Relaxed structures from a DFT study of SiI4 adsorbed on α-quartz SiO2(0001) with 9.7 geminal silanols per nm²

They can include metastable forms and reference structures, such as a clean host or a free molecule. Learned potentials proposed many of the starting structures, and made any amorphous part.

A slab (H28I4O84Si36), relaxed in r2SCAN+rVV10 with the first 56 atoms held:
152
Lattice="12.8783 0 0 -6.4392 11.153 0 0 0 30" pbc="T T F"
O 4.898 0.035 5
H 0.004 0.703 5.009
O 0.299 1.628 5
H 8.283 2.296 5.009
O 8.578 3.221 5
H 3.683 3.89 5.009
O 3.978 4.815 5
H -0.916 5.483 5.009
O -0.621 6.408 5
H 7.363 7.076 5.009
O 7.658 8.001 5
H 2.764 8.669 5.009
O 3.058 9.595 5
H -1.836 10.263 5.009
H 6.634 0.006 5.192
H 2.035 1.599 5.192
H 10.314 3.192 5.192
H 5.714 4.786 5.192
H 1.115 6.379 5.192
H -3.485 7.972 5.192
H 4.794 9.565 5.192
O 7.541 0.274 5.441
O 2.942 1.867 5.441
O -1.658 3.46 5.441
O 6.621 5.053 5.441
O 2.022 6.647 5.441
O -2.578 8.24 5.441
O 5.701 9.833 5.441
Si 4.106 0.968 6.098
Si -0.493 2.562 6.098
Si 7.786 4.155 6.098
Si 3.187 5.748 6.098
Si -1.413 7.341 6.098
Si 6.866 8.935 6.098
Si 2.267 10.528 6.098
O 9.677 0.513 6.697
O 5.077 2.107 6.697
O 0.478 3.7 6.697
O 8.757 5.293 6.697
O 4.157 6.887 6.697
O -0.442 8.48 6.697
O -5.042 10.073 6.697
O -0.869 1.538 7.291
O 7.41 3.131 7.291
O 2.81 4.724 7.291
O -1.789 6.317 7.291
O 6.49 7.911 7.291
O 1.891 9.504 7.291
O -2.709 11.097 7.291
Si 10.744 0.739 7.89
Si 6.144 2.333 7.89
Si 1.545 3.926 7.89
Si -3.054 5.519 7.89
Si 5.224 7.113 7.89
Si 0.625 8.706 7.89
Si -3.974 10.299 7.89
O 6.618 0.913 8.484
O 2.016 2.506 8.486
O 10.301 4.097 8.477
O 5.699 5.694 8.486
O 1.097 7.286 8.483
O -3.506 8.878 8.487
O 4.776 10.472 8.485
O 10.064 1.573 9.095
O 5.466 3.169 9.095
O 0.867 4.763 9.095
O 9.149 6.351 9.098
O 4.545 7.949 9.095
O -0.051 9.541 9.097
O -4.652 11.134 9.095
Si 1.747 1.474 9.7
Si 10.027 3.069 9.692
Si 5.428 4.663 9.7
Si 0.83 6.257 9.7
Si -3.772 7.845 9.701
Si 4.51 9.443 9.701
Si -0.091 11.036 9.7
O 4.896 0.091 10.375
O 0.293 1.679 10.375
O 8.574 3.284 10.362
O 3.976 4.874 10.373
O -0.62 6.466 10.38
O 7.652 8.041 10.377
O 3.062 9.655 10.387
O 7.491 0.121 10.819
O 2.89 1.711 10.819
O -1.712 3.306 10.813
O 6.568 4.897 10.822
O 1.976 6.5 10.814
O -2.628 8.086 10.818
O 5.658 9.679 10.814
Si 4.189 1.032 11.486
Si -0.412 2.629 11.478
Si 7.872 4.22 11.479
Si 3.271 5.817 11.483
Si -1.33 7.408 11.487
Si 6.952 8.993 11.483
Si 2.349 10.597 11.492
O 9.851 0.545 12
O 5.262 2.124 11.99
O 0.657 3.73 11.966
O 8.939 5.316 11.986
O 4.343 6.908 11.991
O -0.263 8.504 11.995
O -4.842 10.077 11.975
O 3.74 0.202 12.799
O -0.863 1.81 12.798
O 7.436 3.378 12.787
O 2.816 4.99 12.794
O -1.783 6.582 12.8
O 6.493 8.182 12.804
O 1.894 9.772 12.806
Si 10.77 0.901 13.288
Si 6.176 2.489 13.278
Si 1.56 4.088 13.267
Si -3.035 5.679 13.283
Si 5.247 7.27 13.289
Si 0.644 8.865 13.291
Si -3.953 10.453 13.28
O 6.901 1.242 14.011
O 2.287 2.825 13.968
O -2.298 4.43 14.003
O 5.991 6.029 14.01
O 1.385 7.619 14.009
O -3.216 9.215 14.018
O 5.072 10.801 13.995
H 1.868 1.957 14.141
H 6.489 0.373 14.187
H 10.173 3.561 14.187
H 5.594 5.151 14.185
H 0.981 6.743 14.181
H -3.621 8.342 14.196
H 4.661 9.933 14.183
H 0.586 0 14.256
O 1.539 0.203 14.257
H 8.9 1.598 14.308
O 9.854 1.793 14.311
H 4.323 3.218 14.313
O 5.272 3.425 14.268
H -0.319 4.784 14.275
O 0.629 5.003 14.253
H 7.962 6.384 14.28
O 8.917 6.581 14.284
H 3.358 7.974 14.271
O 4.313 8.164 14.294
H -1.24 9.566 14.28
O -0.286 9.763 14.296
I 3.907 1.093 16.91
I 0.106 2.402 16.903
I 3.167 5.026 16.904
Si 2.384 2.843 17.679
I 2.373 2.849 20.117

A slab (H28I4O84Si36), relaxed in r2SCAN+rVV10 with the first 56 atoms held:
152
Lattice="12.8783 0 0 -6.4392 11.153 0 0 0 30" pbc="T T F"
O 4.898 0.035 5
H 0.004 0.703 5.009
O 0.299 1.628 5
H 8.283 2.296 5.009
O 8.578 3.221 5
H 3.683 3.89 5.009
O 3.978 4.815 5
H -0.916 5.483 5.009
O -0.621 6.408 5
H 7.363 7.076 5.009
O 7.658 8.001 5
H 2.764 8.669 5.009
O 3.058 9.595 5
H -1.836 10.263 5.009
H 6.634 0.006 5.192
H 2.035 1.599 5.192
H 10.314 3.192 5.192
H 5.714 4.786 5.192
H 1.115 6.379 5.192
H -3.485 7.972 5.192
H 4.794 9.565 5.192
O 7.541 0.274 5.441
O 2.942 1.867 5.441
O -1.658 3.46 5.441
O 6.621 5.053 5.441
O 2.022 6.647 5.441
O -2.578 8.24 5.441
O 5.701 9.833 5.441
Si 4.106 0.968 6.098
Si -0.493 2.562 6.098
Si 7.786 4.155 6.098
Si 3.187 5.748 6.098
Si -1.413 7.341 6.098
Si 6.866 8.935 6.098
Si 2.267 10.528 6.098
O 9.677 0.513 6.697
O 5.077 2.107 6.697
O 0.478 3.7 6.697
O 8.757 5.293 6.697
O 4.157 6.887 6.697
O -0.442 8.48 6.697
O -5.042 10.073 6.697
O -0.869 1.538 7.291
O 7.41 3.131 7.291
O 2.81 4.724 7.291
O -1.789 6.317 7.291
O 6.49 7.911 7.291
O 1.891 9.504 7.291
O -2.709 11.097 7.291
Si 10.744 0.739 7.89
Si 6.144 2.333 7.89
Si 1.545 3.926 7.89
Si -3.054 5.519 7.89
Si 5.224 7.113 7.89
Si 0.625 8.706 7.89
Si -3.974 10.299 7.89
O 6.617 0.914 8.488
O 2.015 2.506 8.485
O 10.295 4.099 8.488
O 5.694 5.692 8.483
O 1.103 7.286 8.481
O -3.502 8.879 8.483
O 4.775 10.47 8.482
O 10.067 1.571 9.096
O 5.462 3.168 9.094
O 0.868 4.762 9.096
O 9.145 6.356 9.094
O 4.548 7.947 9.098
O -0.052 9.541 9.096
O -4.65 11.135 9.097
Si 1.751 1.476 9.701
Si 10.025 3.064 9.699
Si 5.427 4.662 9.699
Si 0.832 6.257 9.696
Si -3.77 7.849 9.699
Si 4.51 9.442 9.7
Si -0.088 11.035 9.703
O 4.901 0.091 10.384
O 0.302 1.684 10.384
O 8.568 3.258 10.368
O 3.979 4.873 10.384
O -0.621 6.472 10.368
O 7.659 8.059 10.381
O 3.061 9.647 10.383
O 7.496 0.117 10.82
O 2.899 1.719 10.814
O -1.711 3.299 10.819
O 6.574 4.897 10.812
O 1.972 6.495 10.817
O -2.624 8.091 10.814
O 5.657 9.685 10.813
Si 4.194 1.039 11.487
Si -0.412 2.625 11.49
Si 7.872 4.213 11.473
Si 3.269 5.817 11.489
Si -1.326 7.411 11.479
Si 6.952 9.006 11.485
Si 2.353 10.589 11.491
O 9.861 0.53 11.998
O 5.266 2.133 11.992
O 0.652 3.725 11.995
O 8.96 5.3 11.951
O 4.332 6.917 11.995
O -0.258 8.505 11.99
O -4.858 10.103 11.989
O 3.738 0.221 12.803
O -0.86 1.797 12.805
O 7.424 3.401 12.798
O 2.814 4.99 12.802
O -1.771 6.574 12.787
O 6.494 8.183 12.799
O 1.9 9.763 12.806
Si 10.769 0.891 13.293
Si 6.175 2.495 13.286
Si 1.563 4.085 13.288
Si -3.027 5.669 13.255
Si 5.252 7.27 13.285
Si 0.644 8.864 13.289
Si -3.945 10.457 13.283
O 6.914 1.249 14.008
O 2.304 2.836 14.002
O -2.288 4.423 13.976
O 6.002 6.015 13.976
O 1.371 7.615 14.018
O -3.191 9.205 13.976
O 5.073 10.796 14.008
H 6.504 0.379 14.188
H 1.896 1.968 14.191
H 10.167 3.571 14.199
H 5.596 5.151 14.188
H 7.942 6.374 14.204
O 8.896 6.576 14.223
H 0.968 6.738 14.18
H -3.613 8.346 14.179
H 4.664 9.926 14.19
O 1.567 0.19 14.299
H 8.886 1.592 14.282
O 9.841 1.783 14.302
H 4.295 3.197 14.288
O 5.249 3.391 14.295
H -0.314 4.794 14.295
O 0.641 4.987 14.296
H 3.376 7.965 14.297
O 4.33 8.159 14.305
H -1.231 9.567 14.296
O -0.278 9.772 14.29
H -5.827 11.148 14.284
I 8.141 4.353 16.925
I -1.678 6.993 16.874
I 7.391 8.288 16.939
Si 8.934 6.541 17.678
I 8.981 6.537 20.116
